Relaxed surfaces of MgNb2B6 (P6/mmm)

Miller indices refer to the conventional cell with roughly a = 3.1 Å, c = 10.4 Å. A slab's termination, or an adsorbate's site, needn't be the most stable one. Unless it was free, the lattice is the bulk crystal's, which may come from another functional.

A (0001) slab (24 B, 4 Mg and 8 Nb atoms), relaxed in r2SCAN:
36
Lattice="3.0567 0 0 0 5.2944 0 0 0 35.6236" pbc="T T F"
Mg 0 0 7.53
B 1.528 0.901 9.221
B 0 1.775 9.232
B 0 3.519 9.232
B 1.528 4.394 9.221
Nb 0 0 10.916
Nb 1.528 2.647 10.922
B 1.528 0.883 12.601
B 0 1.763 12.606
B 0 3.531 12.606
B 1.528 4.412 12.601
Nb 0 0 14.287
Nb 1.528 2.647 14.277
B 1.528 0.881 16.023
B 0 1.766 16.018
B 0 3.528 16.018
B 1.528 4.413 16.023
Mg 0 0 17.812
Mg 1.528 2.647 17.812
B 1.528 0.881 19.605
B 0 1.766 19.601
B 0 3.529 19.601
B 1.528 4.413 19.605
Nb 0 0 21.346
Nb 1.528 2.647 21.336
B 1.528 0.884 23.018
B 0 1.764 23.022
B 0 3.53 23.022
B 1.528 4.411 23.018
Nb 0 0 24.702
Nb 1.528 2.647 24.707
B 1.528 0.872 26.391
B 0 1.746 26.403
B 0 3.548 26.403
B 1.528 4.422 26.391
Mg 1.528 2.647 28.094

A (0001) slab (12 B, 2 Mg and 4 Nb atoms), relaxed in r2SCAN with the first 9 atoms held:
18
Lattice="3.0567 0 0 -1.5283 2.6472 0 0 0 33.8312" pbc="T T F"
Nb 0 0 12.49
B 1.528 0.882 14.227
B 0 1.765 14.227
Mg 0 0 16.019
B 1.528 0.882 17.812
B 0 1.765 17.812
Nb 0 0 19.548
B 1.528 0.882 21.23
B 0 1.765 21.23
B 1.528 0.882 7.492
B 0 1.765 7.492
Nb 0 0 9.162
B 1.528 0.882 10.823
B 0 1.765 10.823
Nb 0 0 22.905
B 1.528 0.882 24.634
B 0 1.765 24.634
Mg 0 0 26.434
